Relaxed surfaces of GaInNa2Ge4N8 (P-4)

Miller indices refer to the conventional cell with roughly a = 4.9 Å, c = 8.2 Å. A slab's termination, or an adsorbate's site, needn't be the most stable one. Unless it was free, the lattice is the bulk crystal's, which may come from another functional.

A (102) slab (4 Ga, 16 Ge, 4 In, 32 N and 8 Na atoms), relaxed in r2SCAN+rVV10 with the first 30 atoms held:
64
Lattice="4.7701 0 0 0 12.8215 0 0 0 26.354" pbc="T T F"
Na 2.385 7.11 10.744
Ge 2.385 0.778 10.832
Ge 2.385 3.948 10.793
N 1.083 5.308 10.846
N 0.908 8.795 10.77
In 2.385 10.359 10.793
N 1.408 2.346 10.958
N 3.687 3.855 12.151
Ge 0 5.344 12.348
N 3.362 0.735 12.405
Ga 0 2.174 12.387
N 3.862 6.954 12.423
Ge 0 8.584 12.387
Na 0 11.834 12.435
N 3.533 9.97 12.57
N 1.237 8.618 13.784
Na 2.385 3.561 13.931
Ge 2.385 0.399 13.98
N 1.083 1.759 14.033
N 0.908 5.246 13.957
In 2.385 6.81 13.98
Ge 2.385 10.05 14.019
N 1.408 11.618 14.145
N 3.687 0.306 15.338
Ge 0 1.795 15.535
N 3.862 3.405 15.61
Ge 0 5.035 15.574
Na 0 8.284 15.622
N 3.362 10.007 15.592
Ga 0 11.446 15.574
N 1.707 2.822 7.034
Na 2.421 10.703 7.151
N 0.74 12.413 7.5
In 2.301 0.927 7.667
Ge 2.3 4.239 7.792
N 1.326 5.788 7.775
N 1.325 8.86 7.828
Ge 2.205 7.368 8.002
Na 0.069 2.486 8.9
N 3.774 7.353 8.908
Ge 0.035 8.957 9.12
N 3.426 4.283 9.236
Ga 4.757 5.689 9.249
N 3.827 10.508 9.161
Ge 0.038 12.133 9.153
N 3.559 0.71 9.408
N 1.241 12.161 10.627
N 3.506 6.41 15.734
N 0.961 1.665 17.119
N 1.201 5.081 17.06
In 2.409 3.326 17.239
Ge 2.364 9.681 17.154
N 1.114 11.061 17.177
Ge 2.437 6.468 17.289
Na 2.435 0.046 17.407
N 1.421 8.096 17.358
Ga 4.566 7.965 18.395
Ge 4.565 1.521 18.543
Ge 4.663 11.162 18.512
N 3.631 9.682 18.56
N 3.524 6.517 18.734
N 3.445 2.771 18.997
N 4.128 12.689 19.145
Na 0.009 4.718 19.269

A (102) slab (4 Ga, 16 Ge, 4 In, 32 N and 8 Na atoms), relaxed in r2SCAN+rVV10 with the first 30 atoms held:
64
Lattice="4.7701 0 0 0 12.8215 0 0 0 26.3744" pbc="T T F"
Ga 0 5.723 10.833
Ge 0 8.894 10.794
Ge 0 12.134 10.833
Na 0 2.561 10.881
N 3.362 4.284 10.851
N 3.862 10.504 10.869
N 3.533 0.698 11.016
N 1.237 12.168 12.23
Ge 2.385 3.948 12.426
Na 2.385 7.11 12.377
N 0.908 8.795 12.403
In 2.385 10.359 12.426
Ge 2.385 0.778 12.464
N 1.083 5.308 12.479
N 1.408 2.346 12.591
N 3.687 3.855 13.784
N 3.362 0.735 14.038
Ga 0 2.174 14.019
Ge 0 5.344 13.981
Ge 0 8.584 14.019
N 3.862 6.954 14.056
Na 0 11.834 14.068
N 3.533 9.97 14.203
N 1.237 8.618 15.416
Ge 2.385 0.399 15.613
Na 2.385 3.561 15.564
N 0.908 5.246 15.589
In 2.385 6.81 15.613
N 1.083 1.759 15.666
Ge 2.385 10.05 15.651
N 4.216 10.8 7.133
Na 0.006 6.11 7.262
N 3.88 1.133 7.585
N 3.268 7.89 7.656
N 3.598 4.219 7.831
Ge 4.722 12.321 7.767
Ga 4.61 9.118 7.904
Ge 4.584 2.783 7.99
Na 2.403 10.587 8.739
N 1.309 2.852 8.991
In 2.41 1.068 9.248
Ge 2.411 4.387 9.221
Ge 2.426 7.471 9.207
N 1.359 5.889 9.313
N 0.983 12.354 9.263
N 1.14 8.861 9.352
N 3.7 7.384 10.641
N 1.422 11.623 15.733
N 3.647 0.308 17.045
Ge 0.058 1.739 17.247
Ge 0.007 5.005 17.203
N 3.411 10.003 17.182
Ga 0.014 11.509 17.195
N 3.886 3.398 17.302
N 3.603 6.417 17.371
Na 0.013 8.332 17.638
Ge 2.175 9.791 18.536
In 2.227 3.212 18.607
Ge 2.306 6.567 18.619
N 1.213 5.13 18.655
N 0.986 1.617 18.802
N 0.873 10.92 18.798
N 1.825 8.141 19.193
Na 2.428 12.745 19.18

A (103) slab (5 Ga, 20 Ge, 5 In, 40 N and 10 Na atoms), relaxed in r2SCAN+rVV10 with the first 29 atoms held:
80
Lattice="4.7701 0 0 0 16.6781 0 0 0 26.7776" pbc="T T F"
Ga 0 4.4 11.361
In 2.385 12.739 11.361
N 3.687 6.095 11.451
N 1.237 14.551 11.514
Ge 0 7.519 11.929
Ge 2.385 15.911 12.018
N 3.862 9.085 12.31
N 1.408 0.749 12.441
Ge 2.385 2.353 12.586
Ge 0 10.692 12.586
N 1.083 3.678 12.897
N 3.533 12.017 13.031
Na 2.385 5.466 13.142
Na 0 13.872 13.255
N 0.908 7.115 13.489
N 3.362 15.569 13.554
Ga 0 0.307 13.811
In 2.385 8.646 13.811
N 3.687 2.002 13.901
N 1.237 10.459 13.964
Ge 0 3.427 14.379
Ge 2.385 11.819 14.468
N 3.862 4.992 14.76
N 1.408 13.334 14.891
Ge 0 6.599 15.036
Ge 2.385 14.938 15.036
N 1.083 16.263 15.347
N 3.533 7.924 15.481
Na 2.385 1.373 15.592
Na 2.431 13.666 7.782
Na 4.673 5.387 7.893
N 4.366 16.674 7.872
N 1.977 8.281 8.014
N 3.669 3.32 8.076
Ge 2.395 10.08 8.124
N 1.504 11.615 8.112
Ge 4.664 1.849 8.21
N 0.562 15.707 8.458
N 3.081 7.402 8.604
In 2.415 0.019 8.922
N 3.998 10.071 8.939
Ga 0.085 8.338 9.002
N 1.409 1.88 9.148
Ge 0.157 11.618 9.398
Ge 2.456 3.357 9.492
N 3.907 13.187 9.669
N 1.38 4.865 9.802
Ge 2.367 6.442 10.133
Ge 4.754 14.816 10.121
N 1.102 7.739 10.523
N 3.524 16.081 10.619
Na 2.416 9.569 10.768
Na 4.738 1.296 10.933
N 0.91 11.229 11.041
N 3.353 3.038 11.088
Na 4.761 9.772 15.614
N 0.934 3.02 15.909
N 3.377 11.466 15.967
In 2.392 4.591 16.304
Ga 4.761 12.925 16.264
N 3.66 14.572 16.406
N 1.216 6.365 16.478
Ge 0.043 15.97 16.897
Ge 2.415 7.718 16.994
N 3.871 0.902 17.23
N 1.396 9.294 17.305
Ge 4.761 2.525 17.461
Ge 2.339 10.915 17.452
N 1.083 12.243 17.774
N 3.584 3.864 17.949
Ga 4.528 9.024 18.301
N 3.506 7.511 18.414
N 0.974 15.573 18.392
In 2.195 0.53 18.487
Na 2.517 13.987 18.485
Na 0.102 5.775 18.628
N 1.214 2.382 18.849
N 3.624 10.664 18.771
Ge 4.767 12.021 19.294
Ge 2.396 3.689 19.388

A (001) slab (4 Ga, 16 Ge, 4 In, 32 N and 8 Na atoms), relaxed in r2SCAN+rVV10 with the first 32 atoms held:
64
Lattice="6.7459 0 0 0 6.7459 0 0 0 31.9658" pbc="T T F"
N 6.513 1.517 12.721
N 3.606 1.856 12.721
N 3.14 4.89 12.721
N 0.233 5.229 12.721
Ge 0 0 13.783
In 3.373 0 13.783
In 0 3.373 13.783
Ge 3.373 3.373 13.783
N 1.517 0.233 14.845
N 1.856 3.14 14.845
N 4.89 3.606 14.845
N 5.229 6.513 14.845
Ge 1.686 1.686 15.976
Na 5.059 1.686 15.99
Na 1.686 5.059 15.99
Ge 5.059 5.059 15.976
N 3.143 1.611 17.118
N 0.23 1.762 17.118
N 6.516 4.984 17.118
N 3.603 5.134 17.118
Ga 0 0 18.066
Ge 3.373 0 18.066
Ge 0 3.373 18.066
Ga 3.373 3.373 18.066
N 4.984 0.23 19.014
N 5.134 3.143 19.014
N 1.611 3.603 19.014
N 1.762 6.516 19.014
Na 1.686 1.686 20.142
Na 5.059 5.059 20.142
Ge 5.059 1.686 20.156
Ge 1.686 5.059 20.156
Ge 1.686 1.686 7.489
Na 1.686 5.059 7.625
N 3.189 1.608 8.579
N 0.184 1.765 8.579
N 5.855 5.048 8.689
N 4.264 5.071 8.689
Ga 6.605 0.032 9.491
Ga 3.514 3.341 9.491
Ge 6.577 3.379 9.485
Ge 3.541 6.739 9.485
N 1.574 3.677 10.258
N 1.799 6.442 10.258
N 4.999 0.253 10.567
N 5.12 3.12 10.567
Na 1.686 1.686 11.407
Ge 1.686 5.059 11.532
Na 5.059 5.059 11.588
Ge 5.059 1.686 11.654
N 6.499 1.61 21.235
N 3.62 1.763 21.235
N 3.103 4.825 21.371
N 0.27 5.293 21.371
Ge 0.086 0.175 22.327
Ge 3.287 3.198 22.327
In 0.005 3.397 22.403
In 3.367 6.722 22.403
N 1.612 0.932 23.291
N 1.761 2.441 23.291
N 4.79 3.563 23.457
N 5.329 6.556 23.457
Ge 5.059 5.059 24.539
Na 5.059 1.686 24.853

A (102) slab (6 Ga, 24 Ge, 6 In, 48 N and 12 Na atoms), relaxed in r2SCAN+rVV10 with the first 32 atoms held:
96
Lattice="4.7701 0 0 0 12.8215 0 0 0 32.7277" pbc="T T F"
N 1.237 8.618 13.784
Na 2.385 3.561 13.931
Ge 2.385 0.399 13.98
N 1.083 1.759 14.033
N 0.908 5.246 13.957
In 2.385 6.81 13.98
Ge 2.385 10.05 14.019
N 1.408 11.618 14.145
N 3.687 0.306 15.338
Ge 0 1.795 15.535
N 3.862 3.405 15.61
Ge 0 5.035 15.574
Na 0 8.284 15.622
N 3.362 10.007 15.592
Ga 0 11.446 15.574
N 3.533 6.421 15.757
N 1.237 5.069 16.971
Na 2.385 0.011 17.118
N 0.908 1.697 17.144
In 2.385 3.261 17.167
Ge 2.385 6.5 17.205
Ge 2.385 9.671 17.167
N 1.083 11.031 17.22
N 1.408 8.069 17.332
N 3.687 9.578 18.525
Ge 0 11.067 18.722
Ge 0 1.486 18.76
Na 0 4.735 18.809
N 3.362 6.458 18.779
Ga 0 7.897 18.76
N 3.862 12.677 18.797
N 3.533 2.871 18.944
N 1.766 2.805 7.014
Na 2.382 10.651 7.101
N 0.744 12.397 7.464
In 2.315 0.897 7.634
Ge 2.324 4.203 7.836
N 1.322 5.734 7.818
N 1.335 8.804 7.851
Ge 2.202 7.308 8.06
Na 0.059 2.448 8.801
N 3.768 7.308 8.961
Ge 0.019 8.918 9.111
N 3.827 10.485 9.09
Ge 0.039 12.111 9.115
N 3.445 4.235 9.281
Ga 0 5.646 9.309
N 3.559 0.676 9.385
N 1.228 12.14 10.6
In 2.391 10.353 10.697
Ge 2.38 0.749 10.802
Ge 2.398 3.895 10.843
N 0.859 8.81 10.769
N 1.369 2.33 10.861
N 1.144 5.312 10.892
Na 2.393 7.187 10.872
N 3.704 3.843 12.172
Ga 0.003 2.146 12.349
N 3.343 0.75 12.393
Ge 0.009 5.339 12.367
N 3.887 6.95 12.446
Ge 4.763 8.606 12.392
Na 4.756 11.827 12.424
N 3.502 9.963 12.542
N 1.255 1.513 20.13
Na 2.382 9.293 20.332
Ge 2.381 2.944 20.371
Ge 2.384 6.137 20.373
N 1.067 7.474 20.398
N 0.884 10.97 20.36
In 2.38 12.499 20.351
N 1.416 4.522 20.485
Ga 4.75 4.39 21.843
N 3.649 6.05 21.789
Na 4.757 1.12 21.875
N 3.381 2.903 21.934
Ge 0.003 7.551 21.908
N 3.861 9.143 22.004
Ge 4.766 10.774 22.02
N 3.478 12.124 22.129
Ge 2.348 2.618 23.476
N 1.101 3.999 23.475
N 0.971 7.424 23.487
N 1.192 10.825 23.489
In 2.412 9.073 23.642
N 1.396 1.033 23.678
Ge 2.416 12.23 23.68
Na 2.408 5.792 23.869
Ga 4.546 0.924 24.722
Ge 4.665 4.095 24.818
N 3.608 2.634 24.891
Ge 4.577 7.271 24.912
N 3.512 12.302 25.114
N 3.461 8.518 25.39
N 4.174 5.611 25.513
Na 4.748 10.495 25.684

A (102) slab (6 Ga, 24 Ge, 6 In, 48 N and 12 Na atoms), relaxed in r2SCAN+rVV10 with the first 32 atoms held:
96
Lattice="4.7701 0 0 0 12.8215 0 0 0 32.7481" pbc="T T F"
N 3.687 3.855 13.784
N 3.362 0.735 14.038
Ga 0 2.174 14.019
Ge 0 5.344 13.981
Ge 0 8.584 14.019
N 3.862 6.954 14.056
Na 0 11.834 14.068
N 3.533 9.97 14.203
N 1.237 8.618 15.416
Ge 2.385 0.399 15.613
Na 2.385 3.561 15.564
N 0.908 5.246 15.589
In 2.385 6.81 15.613
N 1.083 1.759 15.666
Ge 2.385 10.05 15.651
N 1.408 11.618 15.778
N 3.687 0.306 16.971
Ge 0 1.795 17.168
N 3.862 3.405 17.242
Ge 0 5.035 17.206
N 3.362 10.007 17.224
Ga 0 11.446 17.206
Na 0 8.284 17.255
N 3.533 6.421 17.39
N 1.237 5.069 18.603
Na 2.385 0.011 18.751
N 0.908 1.697 18.776
In 2.385 3.261 18.8
Ge 2.385 6.5 18.838
Ge 2.385 9.671 18.8
N 1.083 11.031 18.852
N 1.408 8.069 18.964
N 4.274 10.782 7.141
Na 4.73 6.089 7.219
N 3.868 1.09 7.621
N 3.261 7.89 7.662
N 3.585 4.181 7.803
Ge 4.731 12.296 7.828
Ga 4.612 9.102 7.932
Ge 4.565 2.744 8.005
Na 2.366 10.552 8.627
N 1.292 2.819 8.998
Ge 2.38 4.361 9.176
Ge 2.413 7.457 9.203
In 2.415 1.043 9.301
N 1.338 5.876 9.263
N 1 12.322 9.318
N 1.135 8.837 9.383
N 3.674 7.365 10.654
N 3.318 4.274 10.795
Ga 4.756 5.721 10.767
Ge 4.757 8.859 10.82
N 3.827 10.492 10.767
Ge 0.02 12.085 10.898
N 3.59 0.7 11.047
Na 0.021 2.618 10.951
N 1.262 12.151 12.267
Ge 2.386 3.96 12.406
N 1.063 5.292 12.45
Na 2.35 7.113 12.401
N 0.892 8.825 12.419
In 2.407 10.335 12.381
Ge 2.394 0.775 12.477
N 1.426 2.342 12.599
N 3.694 9.572 20.152
Ge 0 1.48 20.41
Na 4.731 4.727 20.409
N 3.347 6.47 20.431
Ga 0 7.874 20.405
Ge 0.008 11.047 20.351
N 3.877 12.661 20.412
N 3.512 2.837 20.549
N 1.18 1.528 21.873
Na 2.41 9.225 21.905
In 2.374 12.57 21.91
Ge 2.356 2.974 21.973
Ge 2.37 6.145 22.027
N 1.032 7.48 22.049
N 0.946 10.947 21.956
N 1.397 4.545 22.075
N 3.397 2.933 23.502
Ga 4.76 4.423 23.548
N 3.622 6.05 23.454
Ge 0.033 7.489 23.643
Ge 0.002 10.757 23.551
N 3.873 9.152 23.68
N 3.594 12.17 23.683
Na 4.724 1.27 24.15
Ge 2.17 2.722 24.859
Ge 2.306 12.322 24.936
In 2.205 8.987 24.975
N 1.194 10.903 25.017
N 0.855 3.831 25.146
N 0.979 7.382 25.186
N 1.879 1.075 25.55
Na 2.388 5.668 25.576
